Relaxed surfaces of Ag2Al5 (R-3m)

Miller indices refer to the conventional cell with roughly a = 2.9 Å, c = 47.6 Å. A slab's termination, or an adsorbate's site, needn't be the most stable one. Unless it was free, the lattice is the bulk crystal's, which may come from another functional.

A (10-17) slab (10 Ag and 25 Al atoms), relaxed in r2SCAN:
35
Lattice="2.9013 0 0 -1.4506 16.7193 0 0 0 23.8155" pbc="T T F"
Ag 0 2.978 7.079
Al 1.451 0.629 7.182
Al 1.451 5.364 7.162
Ag 1.451 10.156 7.172
Al 0 12.531 7.197
Al 1.451 14.952 7.209
Al 0 7.811 7.299
Ag 1.451 3.898 9.499
Al 0 6.269 9.541
Al 0 1.534 9.558
Al 1.451 8.714 9.636
Ag 0 11.093 9.586
Al 1.451 13.481 9.573
Al 0 15.891 9.557
Al 0 0 11.908
Al 1.451 2.376 11.895
Ag 0 4.754 11.869
Al 1.451 7.141 11.865
Ag 1.451 11.965 11.946
Al 0 14.344 11.921
Al 0 9.578 11.95
Al 0 3.239 14.242
Ag 1.451 5.626 14.23
Al 0 8.005 14.179
Al 1.451 0.828 14.258
Al 1.451 10.45 14.275
Ag 0 12.822 14.317
Al 1.451 15.185 14.258
Al 1.451 8.908 16.517
Al 0 1.768 16.607
Al 1.451 4.189 16.618
Ag 0 6.563 16.643
Al 0 16.091 16.633
Al 0 11.355 16.654
Ag 1.451 13.742 16.737

A (0001) slab (2 Ag and 5 Al atoms), relaxed in r2SCAN with the first 3 atoms held:
7
Lattice="2.9013 0 0 -1.4506 2.5126 0 0 0 27.8131" pbc="T T F"
Al 1.451 0.838 11.664
Ag 0 0 13.909
Al 0 1.675 16.142
Al 0 0 7.221
Al 0 1.675 9.459
Al 1.451 0.838 18.4
Ag 0 0 20.588

A (0 1 -1 14) slab (12 Ag and 30 Al atoms), relaxed in r2SCAN:
42
Lattice="2.9013 0 0 0 19.5615 0 0 0 24.4615" pbc="T T F"
Al 0 15.635 7.147
Al 0 1.692 7.224
Al 0 4.494 7.22
Al 0 7.246 7.234
Al 0 12.856 7.171
Ag 0 18.517 7.209
Ag 0 10.091 7.274
Al 1.451 0.22 9.189
Al 1.451 3.001 9.231
Al 1.451 11.392 9.195
Al 1.451 14.17 9.181
Ag 1.451 16.964 9.157
Al 1.451 5.772 9.264
Ag 1.451 8.573 9.257
Al 0 1.506 11.228
Al 0 9.878 11.229
Al 0 12.674 11.206
Ag 0 15.47 11.169
Al 0 18.267 11.176
Al 0 4.271 11.281
Ag 0 7.065 11.269
Al 1.451 11.154 13.232
Ag 1.451 13.967 13.192
Al 1.451 16.761 13.18
Al 1.451 19.526 13.233
Al 1.451 2.766 13.285
Ag 1.451 5.562 13.292
Al 1.451 8.358 13.255
Ag 0 12.459 15.205
Al 0 15.261 15.197
Al 0 18.031 15.23
Al 0 1.25 15.273
Ag 0 4.068 15.304
Al 0 6.862 15.28
Al 0 9.64 15.267
Ag 1.451 10.942 17.188
Al 1.451 13.786 17.227
Al 1.451 16.538 17.242
Al 1.451 19.34 17.237
Ag 1.451 2.515 17.252
Al 1.451 5.397 17.315
Al 1.451 8.177 17.291

A (1 0 -1 10) slab (10 Ag and 25 Al atoms), relaxed in r2SCAN with the first 13 atoms held:
35
Lattice="2.9013 0 0 0 17.757 0 0 0 25.1635" pbc="T T F"
Al 1.451 9.472 10.682
Ag 0 7.108 10.997
Al 1.451 4.733 11.317
Al 0 2.37 11.631
Al 1.451 0.007 11.945
Ag 0 15.39 12.266
Al 1.451 13.026 12.58
Al 0 10.657 12.898
Ag 1.451 8.293 13.212
Al 0 5.919 13.532
Al 1.451 3.555 13.847
Al 0 1.192 14.161
Ag 1.451 16.575 14.481
Al 0 17.584 7.324
Al 1.451 15.225 7.554
Ag 0 12.903 7.791
Al 1.451 10.63 8.214
Al 0 8.249 8.458
Ag 1.451 5.922 8.672
Al 0 3.657 9.12
Al 1.451 1.241 9.315
Al 0 16.51 9.781
Ag 1.451 14.139 10.08
Al 0 11.83 10.424
Al 0 14.255 14.773
Al 1.451 11.869 15.044
Ag 0 9.523 15.385
Al 0 4.713 16.032
Al 1.451 7.136 15.975
Al 1.451 2.333 16.374
Ag 0 0.051 16.802
Al 1.451 15.471 17.014
Al 0 13.106 17.243
Ag 1.451 10.843 17.651
Al 0 8.52 17.948

A (1 0 -1 10) slab (10 Ag and 25 Al atoms), relaxed in r2SCAN:
35
Lattice="2.9013 0 0 0 17.757 0 0 0 25.1603" pbc="T T F"
Al 0 5.635 7.159
Ag 1.451 3.313 7.425
Al 0 1.04 7.842
Al 1.451 16.48 8.229
Al 0 14.127 8.523
Ag 1.451 11.823 8.735
Al 1.451 7.084 9.098
Al 0 9.562 9.132
Ag 0 4.635 9.693
Al 1.451 2.304 10.058
Al 0 17.732 10.409
Al 1.451 15.36 10.787
Ag 0 13.018 11.083
Al 1.451 10.693 11.378
Al 0 8.269 11.514
Ag 1.451 5.971 11.793
Al 0 3.568 12.216
Al 1.451 1.185 12.58
Al 0 16.559 12.944
Ag 1.451 14.156 13.368
Al 0 11.858 13.647
Al 1.451 9.434 13.782
Ag 0 7.109 14.077
Al 1.451 4.768 14.374
Al 0 2.396 14.751
Al 1.451 0.066 15.103
Ag 0 15.492 15.467
Al 0 10.565 16.029
Al 1.451 13.043 16.062
Ag 1.451 8.304 16.426
Al 0 6 16.637
Al 1.451 3.647 16.931
Al 0 1.33 17.319
Ag 1.451 16.814 17.735
Al 0 14.493 18.001

A (0001) slab (2 Ag and 5 Al atoms), relaxed in r2SCAN:
7
Lattice="2.9013 0 0 -1.4506 2.5126 0 0 0 27.819" pbc="T T F"
Al 0 0 7.154
Ag 0 1.675 9.479
Al 1.451 0.838 11.711
Al 0 0 13.909
Al 0 1.675 16.108
Ag 1.451 0.838 18.34
Al 0 0 20.665

A (0 1 -1 17) slab (12 Ag and 30 Al atoms), relaxed in r2SCAN with the first 16 atoms held:
42
Lattice="2.9013 0 0 1.4506 21.1633 0 0 0 25.2829" pbc="T T F"
Ag 2.901 3.765 10.647
Al 2.901 6.552 10.918
Al 2.901 9.331 11.18
Al 2.901 12.109 11.443
Ag 2.901 14.897 11.713
Al 2.901 17.675 11.976
Al 2.901 20.459 12.243
Ag 1.451 2.074 12.506
Al 1.451 4.862 12.777
Al 1.451 7.64 13.039
Al 1.451 10.419 13.302
Ag 1.451 13.206 13.572
Al 1.451 15.985 13.835
Al 1.451 18.768 14.102
Ag 2.901 0.384 14.365
Al 2.901 3.171 14.636
Al 2.901 9.923 7.282
Al 2.901 12.713 7.466
Al 2.901 15.467 7.702
Ag 2.901 18.3 8.047
Al 2.901 21.043 8.258
Al 1.451 2.643 8.506
Ag 1.451 5.493 8.835
Al 1.451 8.221 9.007
Al 1.451 11.042 9.361
Al 1.451 13.813 9.596
Ag 1.451 16.585 9.855
Al 1.451 19.383 10.11
Al 2.901 0.99 10.396
Al 2.901 5.945 14.907
Al 2.901 8.724 15.178
Ag 2.901 11.513 15.435
Al 2.901 14.287 15.675
Al 2.901 17.071 15.928
Ag 2.901 19.929 16.294
Al 1.451 1.54 16.507
Al 1.451 4.282 16.783
Al 1.451 7.085 17.01
Ag 1.451 9.805 17.266
Al 1.451 12.634 17.565
Al 1.451 15.362 17.827
Ag 1.451 18.063 17.947

A (10-14) slab (10 Ag and 25 Al atoms), relaxed in r2SCAN:
35
Lattice="2.9013 0 0 0 16.0121 0 0 0 26.3344" pbc="T T F"
Al 0 7.729 7.465
Ag 1.451 9.988 7.453
Al 0 12.206 7.918
Al 1.451 14.551 8.307
Al 0 0.883 8.616
Ag 1.451 3.188 8.821
Al 0 5.513 9.074
Al 1.451 7.888 9.818
Ag 0 10.265 10.023
Al 1.451 12.649 10.387
Al 0 15.046 10.731
Al 1.451 1.361 11.085
Ag 0 3.676 11.363
Al 1.451 5.975 11.666
Al 0 8.411 12.197
Ag 1.451 10.763 12.493
Al 0 13.128 12.817
Al 1.451 15.486 13.167
Al 0 1.832 13.517
Ag 1.451 4.198 13.842
Al 0 6.549 14.137
Al 1.451 8.986 14.668
Ag 0 11.285 14.971
Al 1.451 13.6 15.249
Al 0 15.927 15.604
Al 1.451 2.312 15.947
Ag 0 4.695 16.311
Al 1.451 7.073 16.517
Al 0 9.447 17.26
Ag 1.451 11.773 17.514
Al 0 14.078 17.719
Al 1.451 0.41 18.028
Al 0 2.755 18.416
Ag 1.451 4.973 18.881
Al 0 7.232 18.869

A (0 1 -1 20) slab (14 Ag and 35 Al atoms), relaxed in r2SCAN:
49
Lattice="2.9013 0 0 0 22.9292 0 0 0 26.1609" pbc="T T F"
Ag 0 13.822 7.342
Al 1.451 3.654 7.554
Al 0 16.499 7.664
Al 1.451 6.384 7.97
Al 0 19.19 8.142
Al 1.451 9.068 8.454
Ag 0 22.048 8.659
Ag 1.451 11.834 8.835
Al 0 1.818 9.103
Al 1.451 14.665 9.43
Al 0 4.581 9.743
Al 1.451 17.407 9.893
Al 0 7.291 10.207
Ag 1.451 20.174 10.312
Ag 0 10.082 10.639
Al 1.451 0.016 10.817
Al 0 12.815 11.09
Al 1.451 2.744 11.381
Al 0 15.585 11.624
Al 1.451 5.457 11.944
Ag 0 18.36 12.057
Ag 1.451 8.218 12.37
Al 0 21.118 12.513
Al 1.451 10.987 12.848
Al 0 0.903 13.08
Al 1.451 13.747 13.313
Al 0 3.617 13.648
Ag 1.451 16.516 13.791
Ag 0 6.374 14.104
Al 1.451 19.278 14.217
Al 0 9.149 14.537
Al 1.451 21.99 14.78
Al 0 11.919 15.071
Al 1.451 1.789 15.344
Ag 0 14.652 15.522
Ag 1.451 4.561 15.849
Al 0 17.444 15.954
Al 1.451 7.328 16.268
Al 0 20.153 16.418
Al 1.451 10.07 16.731
Al 0 22.917 17.058
Ag 1.451 12.901 17.326
Ag 0 2.687 17.502
Al 1.451 15.667 17.706
Al 0 5.544 18.019
Al 1.451 18.35 18.191
Al 0 8.236 18.497
Al 1.451 21.08 18.607
Ag 0 10.912 18.819

A (0 1 -1 23) slab (28 Ag and 70 Al atoms), relaxed in r2SCAN:
98
Lattice="2.9013 0 0 0 49.6483 0 0 0 25.4937" pbc="T T F"
Al 0 0.012 7.419
Ag 0 17.555 7.479
Al 1.451 9.981 7.609
Ag 1.451 42.411 7.709
Al 0 34.908 7.812
Al 0 2.627 8.028
Al 1.451 27.558 7.982
Al 0 20.175 8.102
Al 1.451 12.63 8.191
Al 1.451 45.033 8.332
Al 0 37.531 8.425
Ag 0 5.33 8.632
Ag 1.451 15.447 8.744
Al 0 22.843 8.697
Ag 1.451 30.275 8.656
Al 1.451 47.724 8.846
Al 0 8.035 9.026
Ag 0 40.293 8.969
Al 0 25.528 9.239
Al 1.451 32.969 9.191
Al 1.451 18.246 9.635
Al 1.451 0.761 9.704
Al 0 10.814 9.865
Al 0 43.086 9.865
Al 1.451 35.696 10.093
Ag 0 28.359 10.235
Ag 1.451 3.434 10.292
Al 1.451 20.929 10.349
Ag 0 13.573 10.38
Ag 1.451 38.427 10.639
Al 0 45.772 10.576
Al 1.451 6.165 10.773
Al 0 31.064 10.826
Al 1.451 23.636 10.956
Al 0 16.254 11.072
Al 0 48.427 11.193
Al 1.451 8.864 11.331
Al 1.451 41.108 11.297
Al 0 33.742 11.547
Ag 1.451 26.312 11.618
Ag 0 1.516 11.944
Al 0 18.969 11.906
Ag 1.451 11.668 12.041
Al 1.451 43.821 12.137
Ag 0 36.488 12.29
Al 1.451 29.061 12.416
Al 0 4.241 12.479
Al 0 21.64 12.609
Al 1.451 14.339 12.652
Al 1.451 46.485 12.842
Al 0 39.184 12.884
Al 0 6.935 13.015
Al 1.451 31.764 13.077
Ag 0 24.336 13.203
Al 1.451 17.003 13.356
Ag 1.451 49.156 13.452
Ag 0 9.66 13.55
Al 0 41.855 13.587
Al 0 27.082 13.947
Ag 1.451 34.512 13.875
Al 1.451 2.312 14.163
Al 1.451 19.716 14.197
Al 0 12.397 14.3
Al 0 44.57 14.422
Al 1.451 37.189 14.537
Al 1.451 5.01 14.721
Al 0 29.76 14.667
Al 0 15.052 14.918
Ag 1.451 22.397 14.855
Al 1.451 39.895 15.145
Ag 0 47.251 15.113
Ag 1.451 7.742 15.202
Ag 0 32.465 15.259
Al 1.451 25.128 15.401
Al 0 0.362 15.629
Al 0 17.738 15.629
Al 1.451 10.415 15.79
Al 1.451 42.578 15.858
Al 1.451 27.855 16.303
Al 0 35.296 16.255
Al 0 3.141 16.468
Ag 0 20.531 16.525
Al 1.451 13.1 16.647
Ag 1.451 30.549 16.838
Al 0 37.981 16.796
Ag 1.451 45.377 16.75
Ag 0 5.846 16.862
Al 0 23.293 17.069
Al 1.451 15.791 17.161
Al 1.451 48.194 17.303
Al 0 40.65 17.392
Al 0 8.549 17.466
Al 1.451 33.266 17.512
Al 0 25.916 17.682
Ag 1.451 18.414 17.785
Al 1.451 1.195 17.885
Ag 0 43.269 18.015
Al 0 11.164 18.074

A (0 1 -1 26) slab (16 Ag and 40 Al atoms), relaxed in r2SCAN:
56
Lattice="2.9013 0 0 0 26.8207 0 0 0 25.9328" pbc="T T F"
Al 0 19.538 7.415
Al 1.451 0.111 7.469
Ag 0 7.585 7.789
Al 1.451 14.773 7.873
Al 1.451 2.712 8.223
Ag 0 22.246 8.17
Al 1.451 17.417 8.533
Al 0 10.166 8.559
Al 0 24.926 8.786
Ag 1.451 5.415 8.941
Al 0 12.82 9.222
Ag 1.451 20.268 9.669
Al 0 0.779 9.789
Al 1.451 8.152 9.976
Al 0 15.485 10.183
Al 1.451 22.952 10.366
Ag 0 3.467 10.499
Al 1.451 10.789 10.844
Ag 0 18.124 10.906
Al 1.451 25.577 11.167
Al 0 6.095 11.316
Al 1.451 13.422 11.595
Al 0 20.844 11.862
Ag 1.451 1.457 12.042
Al 0 8.76 12.288
Ag 1.451 16.118 12.469
Al 0 23.543 12.682
Al 1.451 4.09 12.795
Al 0 11.394 13.138
Al 1.451 18.762 13.251
Ag 0 26.186 13.464
Al 1.451 6.723 13.645
Ag 0 14.027 13.891
Al 1.451 21.46 14.071
Al 0 2.061 14.338
Al 1.451 9.388 14.617
Al 0 16.727 14.766
Ag 1.451 24.18 15.027
Al 0 4.695 15.089
Ag 1.451 12.016 15.434
Al 0 19.352 15.567
Al 1.451 -0.002 15.749
Al 0 7.332 15.957
Al 1.451 14.705 16.144
Ag 0 22.036 16.263
Al 1.451 2.663 16.711
Ag 0 10.069 16.992
Al 1.451 17.378 17.147
Al 1.451 5.317 17.373
Al 0 24.887 17.4
Al 0 12.771 17.71
Ag 1.451 20.059 17.763
Al 0 0.711 18.06
Ag 1.451 7.899 18.144
Al 0 15.372 18.464
Al 1.451 22.766 18.518

A (01-14) slab (26 Ag and 65 Al atoms), relaxed in r2SCAN with the first 39 atoms held:
91
Lattice="2.9013 0 0 0 48.0364 0 0 0 27.0355" pbc="T T F"
Al 1.451 6.472 11.295
Al 0 11.026 11.413
Al 1.451 15.566 11.528
Al 0 20.12 11.646
Ag 1.451 24.668 11.762
Al 0 29.221 11.88
Ag 1.451 33.773 11.997
Al 0 38.321 12.114
Al 1.451 42.875 12.232
Al 0 47.415 12.347
Al 1.451 3.932 12.465
Ag 0 8.48 12.581
Al 1.451 13.033 12.699
Ag 0 17.586 12.816
Al 1.451 22.134 12.933
Al 0 26.687 13.051
Al 1.451 31.228 13.166
Al 0 35.782 13.284
Ag 1.451 40.329 13.4
Al 0 44.882 13.518
Ag 1.451 1.399 13.635
Al 0 5.947 13.752
Al 1.451 10.5 13.87
Al 0 15.041 13.985
Al 1.451 19.594 14.103
Ag 0 24.142 14.219
Al 1.451 28.695 14.337
Ag 0 33.248 14.454
Al 1.451 37.796 14.571
Al 0 42.349 14.689
Al 1.451 46.89 14.804
Al 0 3.407 14.922
Ag 1.451 7.955 15.038
Al 0 12.507 15.156
Ag 1.451 17.06 15.273
Al 0 21.608 15.39
Al 1.451 26.162 15.508
Al 0 30.702 15.623
Al 1.451 35.256 15.741
Al 0 0.471 7.667
Ag 1.451 43.572 7.732
Al 0 41.168 8.205
Al 1.451 32.357 8.53
Al 0 45.909 8.453
Ag 0 27.387 8.561
Ag 1.451 2.52 8.676
Al 0 7.129 9.001
Al 1.451 24.967 9.031
Al 0 16.179 9.251
Al 1.451 29.709 9.309
Ag 0 34.425 9.511
Al 1.451 39.032 9.473
Al 0 4.521 9.826
Al 0 43.366 9.96
Al 1.451 47.897 9.967
Ag 1.451 9.134 10.096
Al 0 13.596 10.206
Ag 1.451 18.219 10.321
Al 0 22.787 10.347
Al 1.451 36.457 10.597
Al 1.451 27.178 10.786
Al 0 31.693 10.797
Ag 0 40.865 10.956
Al 1.451 45.417 11.004
Ag 0 1.938 11.174
Ag 0 39.79 15.862
Al 1.451 44.348 16.032
Ag 0 0.863 16.08
Al 0 10.035 16.238
Al 1.451 14.55 16.249
Al 1.451 5.271 16.438
Al 0 18.941 16.689
Ag 1.451 23.509 16.714
Al 0 28.132 16.83
Ag 1.451 32.594 16.939
Al 1.451 41.867 17.068
Al 0 46.398 17.076
Al 0 37.207 17.21
Ag 0 7.303 17.525
Al 1.451 2.696 17.563
Al 1.451 12.019 17.726
Al 0 25.549 17.784
Al 1.451 16.761 18.005
Al 0 34.599 18.035
Ag 1.451 39.208 18.359
Al 1.451 9.371 18.505
Ag 0 14.341 18.474
Al 0 43.856 18.583
Al 0 0.56 18.831
Ag 1.451 46.192 19.303
Al 0 41.257 19.368

A (0 1 -1 32) slab (18 Ag and 45 Al atoms), relaxed in r2SCAN with the first 23 atoms held:
63
Lattice="2.9013 0 0 0 31.0397 0 0 0 25.6278" pbc="T T F"
Al 0 1.621 10.823
Al 1.451 27.916 11.002
Ag 0 23.174 11.187
Al 1.451 18.426 11.361
Al 0 13.684 11.546
Al 1.451 8.942 11.732
Ag 0 4.194 11.906
Al 1.451 30.491 12.09
Al 0 25.746 12.27
Ag 1.451 21.004 12.454
Al 0 16.256 12.629
Al 1.451 11.514 12.814
Al 0 6.772 12.999
Ag 1.451 2.024 13.173
Al 0 28.322 13.358
Al 1.451 23.577 13.537
Ag 0 18.835 13.722
Al 1.451 14.087 13.896
Al 0 9.345 14.081
Al 1.451 4.603 14.267
Ag 0 30.895 14.441
Al 1.451 26.152 14.625
Al 0 21.407 14.805
Al 0 3.364 7.259
Ag 1.451 29.684 7.574
Al 0 24.774 7.718
Al 1.451 20.063 7.759
Al 0 15.399 8.015
Ag 1.451 10.759 8.245
Al 0 5.886 8.315
Al 1.451 1.23 8.401
Ag 0 27.425 8.589
Al 1.451 22.62 8.703
Al 0 17.996 8.941
Al 1.451 13.301 9.154
Ag 0 8.509 9.284
Al 1.451 3.783 9.622
Al 0 30.085 9.767
Ag 1.451 25.371 10.007
Al 0 20.587 10.129
Al 1.451 15.857 10.338
Al 0 11.116 10.461
Ag 1.451 6.409 10.66
Ag 1.451 16.619 14.968
Al 0 11.913 15.167
Al 1.451 7.171 15.289
Al 0 2.441 15.499
Ag 1.451 28.697 15.62
Al 0 23.983 15.86
Al 1.451 19.245 16.005
Ag 0 14.52 16.344
Al 1.451 9.728 16.474
Al 0 5.033 16.687
Al 1.451 0.408 16.925
Ag 0 26.643 17.039
Al 1.451 21.799 17.226
Al 0 17.143 17.313
Ag 1.451 12.269 17.383
Al 0 7.63 17.612
Al 1.451 2.966 17.869
Al 0 29.294 17.909
Ag 1.451 24.384 18.054
Al 0 19.665 18.369

A (01-12) slab (10 Ag and 25 Al atoms), relaxed in r2SCAN:
35
Lattice="2.9013 0 0 0 15.7471 0 0 0 27.2496" pbc="T T F"
Al 0 2.087 7.485
Ag 1.451 4.215 8.208
Al 0 8.818 8.19
Al 0 15.418 8.598
Ag 1.451 10.936 8.9
Al 0 6.281 9.153
Al 1.451 1.682 9.875
Al 0 12.954 9.916
Al 1.451 8.272 10.527
Ag 0 3.798 10.769
Al 1.451 15.005 11.103
Ag 0 10.418 11.442
Al 1.451 5.874 11.744
Al 0 1.358 12.313
Al 1.451 12.566 12.438
Al 0 7.989 12.968
Ag 1.451 3.492 13.296
Al 0 14.678 13.625
Ag 1.451 10.117 13.954
Al 0 5.62 14.281
Al 1.451 1.043 14.811
Al 0 12.251 14.937
Al 1.451 7.735 15.505
Ag 0 3.191 15.808
Al 1.451 14.351 16.146
Ag 0 9.811 16.481
Al 1.451 5.337 16.723
Al 0 0.655 17.333
Al 1.451 11.927 17.374
Al 0 7.328 18.096
Ag 1.451 2.673 18.35
Al 0 13.938 18.651
Ag 1.451 9.394 19.042
Al 0 4.791 19.059
Al 0 11.522 19.765

A (0 1 -1 11) slab (10 Ag and 25 Al atoms), relaxed in r2SCAN:
35
Lattice="2.9013 0 0 1.4506 18.167 0 0 0 24.9194" pbc="T T F"
Al 2.903 5.546 7.22
Ag 2.907 2.895 7.617
Al 2.905 0.142 7.941
Al 1.46 15.618 8.204
Al 1.45 12.845 8.425
Ag 1.453 10.133 8.655
Al 1.45 7.232 8.864
Al 1.452 4.427 9.406
Ag 1.456 1.666 9.797
Al 2.909 17.083 10.133
Al 2.905 14.35 10.364
Al 2.901 11.576 10.527
Ag 2.901 8.723 10.691
Al 2.9 6.004 11.157
Al 2.904 3.216 11.569
Ag 2.902 0.423 11.992
Al 1.454 15.858 12.313
Al 1.451 13.07 12.46
Al 1.447 10.283 12.606
Ag 1.45 7.551 12.927
Al 1.448 4.758 13.35
Al 1.452 1.969 13.763
Ag 2.901 17.417 14.228
Al 2.901 14.564 14.393
Al 2.898 11.79 14.556
Al 2.893 9.058 14.786
Ag 2.896 6.308 15.122
Al 2.9 3.547 15.514
Al 2.902 0.742 16.055
Ag 1.448 16.007 16.264
Al 1.451 13.295 16.494
Al 1.441 10.523 16.716
Al 1.447 7.832 16.979
Ag 1.445 5.079 17.303
Al 1.449 2.427 17.699

A (10-14) slab (20 Ag and 50 Al atoms), relaxed in r2SCAN:
70
Lattice="2.9013 0 0 0 32.0243 0 0 0 26.6849" pbc="T T F"
Al 0 0.15 7.225
Al 1.451 2.489 7.643
Al 1.451 18.529 7.653
Ag 0 4.776 7.816
Ag 0 20.827 7.805
Al 1.451 7.072 8.251
Al 1.451 23.11 8.256
Al 0 9.447 8.715
Al 0 25.479 8.736
Ag 1.451 11.769 8.897
Ag 1.451 27.805 8.924
Al 0 30.172 9.139
Al 0 14.113 9.254
Al 1.451 16.493 9.456
Al 1.451 0.558 9.678
Al 0 18.913 10.048
Al 0 2.925 10.114
Ag 1.451 21.28 10.345
Ag 1.451 5.264 10.364
Al 0 7.593 10.719
Al 0 23.616 10.725
Al 1.451 9.996 11.152
Al 1.451 26.028 11.164
Ag 0 12.339 11.42
Ag 0 28.38 11.435
Al 1.451 14.694 11.715
Al 1.451 30.719 11.711
Al 0 17.05 12.013
Al 0 1.067 12.157
Al 1.451 3.423 12.543
Al 1.451 19.42 12.475
Ag 0 5.767 12.82
Ag 0 21.758 12.804
Al 1.451 8.123 13.131
Al 1.451 24.127 13.127
Al 0 10.518 13.554
Al 0 26.538 13.558
Ag 1.451 12.873 13.865
Ag 1.451 28.907 13.881
Al 0 15.218 14.142
Al 0 31.244 14.21
Al 1.451 17.574 14.528
Al 1.451 1.59 14.672
Al 0 3.947 14.97
Al 0 19.946 14.973
Ag 1.451 22.285 15.25
Ag 1.451 6.302 15.265
Al 0 8.645 15.533
Al 0 24.637 15.521
Al 1.451 11.047 15.965
Al 1.451 27.049 15.96
Ag 0 13.377 16.321
Ag 0 29.385 16.34
Al 1.451 15.716 16.571
Al 1.451 31.752 16.637
Al 0 18.083 17.007
Al 0 2.147 17.229
Al 1.451 4.528 17.431
Al 1.451 20.492 17.546
Ag 0 6.872 17.788
Ag 0 22.86 17.761
Al 1.451 25.186 17.949
Al 1.451 9.194 17.97
Al 0 11.569 18.434
Al 0 27.555 18.429
Ag 1.451 13.865 18.869
Ag 1.451 29.837 18.88
Al 0 0.111 19.032
Al 0 16.152 19.042
Al 1.451 18.491 19.46

A (0 1 -1 17) slab (12 Ag and 30 Al atoms), relaxed in r2SCAN with the first 16 atoms held:
42
Lattice="2.9013 0 0 1.4506 21.1633 0 0 0 25.2868" pbc="T T F"
Al 1.451 2.462 10.651
Al 1.451 5.245 10.918
Ag 1.451 8.024 11.181
Al 1.451 10.812 11.452
Al 1.451 13.59 11.714
Al 1.451 16.368 11.976
Ag 1.451 19.156 12.247
Al 2.901 0.771 12.51
Al 2.901 3.555 12.777
Ag 2.901 6.334 13.04
Al 2.901 9.121 13.31
Al 2.901 11.899 13.573
Al 2.901 14.678 13.835
Ag 2.901 17.465 14.106
Al 2.901 20.244 14.369
Al 1.451 1.864 14.636
Al 1.451 8.618 7.335
Ag 1.451 11.42 7.519
Al 1.451 14.168 7.69
Al 1.451 16.966 7.961
Al 1.451 19.699 8.255
Ag 2.901 1.355 8.574
Al 2.901 4.078 8.795
Al 2.901 6.849 8.976
Ag 2.901 9.779 9.41
Al 2.901 12.553 9.566
Al 2.901 15.299 9.823
Al 2.901 18.054 10.13
Ag 2.901 20.83 10.399
Ag 1.451 4.66 14.888
Al 1.451 7.435 15.157
Al 1.451 10.191 15.463
Al 1.451 12.936 15.72
Ag 1.451 15.71 15.877
Al 1.451 18.64 16.311
Al 2.901 0.248 16.491
Ag 2.901 2.971 16.713
Al 2.901 5.791 17.032
Al 2.901 8.523 17.326
Al 2.901 11.321 17.597
Ag 2.901 14.07 17.768
Al 2.901 16.872 17.952

A (0 1 -1 23) slab (14 Ag and 35 Al atoms), relaxed in r2SCAN with the first 17 atoms held:
49
Lattice="2.9013 0 0 1.4506 24.8241 0 0 0 25.2657" pbc="T T F"
Ag 1.451 18.878 10.818
Al 2.901 11.508 11.046
Al 1.451 4.135 11.269
Al 1.451 21.594 11.503
Al 2.901 14.22 11.726
Ag 1.451 6.851 11.954
Al 1.451 24.302 12.178
Ag 2.901 16.928 12.402
Al 1.451 9.559 12.63
Al 2.901 2.185 12.854
Al 2.901 19.644 13.088
Al 1.451 12.271 13.311
Ag 2.901 4.901 13.539
Al 2.901 22.352 13.763
Ag 1.451 14.979 13.987
Al 2.901 7.609 14.215
Al 1.451 0.235 14.439
Ag 2.902 12.758 7.351
Al 1.45 5.345 7.474
Ag 1.45 22.849 7.812
Al 2.902 15.402 7.919
Al 1.449 7.969 8.123
Al 2.901 0.679 8.39
Al 2.901 18.033 8.584
Ag 1.452 10.687 8.697
Al 2.9 3.397 8.914
Ag 2.901 20.773 9.16
Al 1.451 13.44 9.494
Al 2.902 6.094 9.752
Al 2.901 23.55 9.95
Al 1.451 16.143 10.2
Ag 2.902 8.823 10.374
Al 1.451 1.454 10.616
Al 1.451 17.657 14.684
Al 2.9 10.269 14.899
Ag 1.45 2.933 15.113
Al 1.449 20.392 15.29
Ag 2.901 12.991 15.471
Al 1.449 5.652 15.736
Al 1.45 23.136 16.093
Al 2.9 15.808 16.415
Al 1.448 8.371 16.581
Ag 2.902 0.969 16.66
Al 2.901 18.527 16.935
Ag 1.451 11.073 17.061
Al 2.9 3.764 17.352
Al 2.9 21.228 17.499
Al 1.449 13.788 17.715
Al 2.899 6.418 18.008

A (0 1 -1 29) slab (16 Ag and 40 Al atoms), relaxed in r2SCAN:
56
Lattice="2.9013 0 0 1.4506 28.898 0 0 0 25.1019" pbc="T T F"
Ag 2.901 14.658 7.374
Al 2.901 26.447 7.573
Al 1.451 9.614 7.771
Al 2.901 4.827 7.91
Al 1.451 21.8 7.994
Al 2.901 17.213 8.303
Ag 1.451 0.171 8.446
Ag 1.451 12.428 8.407
Al 2.901 7.434 8.611
Al 1.451 24.386 8.794
Al 1.451 2.817 9.135
Al 2.901 19.793 9.223
Al 1.451 15.117 9.58
Ag 2.901 10.472 9.917
Ag 1.451 27.061 9.92
Al 1.451 5.533 10.212
Al 2.901 22.386 10.344
Al 1.451 17.691 10.624
Al 2.901 0.808 10.665
Al 2.901 13.005 10.828
Ag 1.451 8.227 10.961
Ag 2.901 24.955 11.238
Al 2.901 3.441 11.516
Al 1.451 20.255 11.658
Al 2.901 15.573 11.917
Al 2.901 27.623 12.148
Al 1.451 10.859 12.176
Ag 2.901 6.165 12.45
Ag 1.451 22.843 12.652
Al 2.901 18.149 12.926
Al 1.451 1.384 12.954
Al 1.451 13.435 13.185
Al 2.901 8.753 13.444
Al 1.451 25.566 13.586
Ag 1.451 4.053 13.864
Ag 2.901 20.781 14.14
Al 1.451 16.003 14.273
Al 1.451 28.199 14.437
Al 2.901 11.317 14.478
Al 1.451 6.622 14.758
Al 2.901 23.474 14.89
Ag 2.901 1.946 15.182
Ag 1.451 18.536 15.185
Al 2.901 13.891 15.522
Al 1.451 9.215 15.879
Al 2.901 26.19 15.967
Al 2.901 4.621 16.308
Al 1.451 21.573 16.491
Ag 2.901 16.58 16.695
Ag 2.901 28.837 16.656
Al 1.451 11.795 16.799
Al 2.901 7.208 17.108
Al 1.451 24.181 17.192
Al 2.901 19.394 17.331
Al 1.451 2.56 17.529
Ag 1.451 14.349 17.727
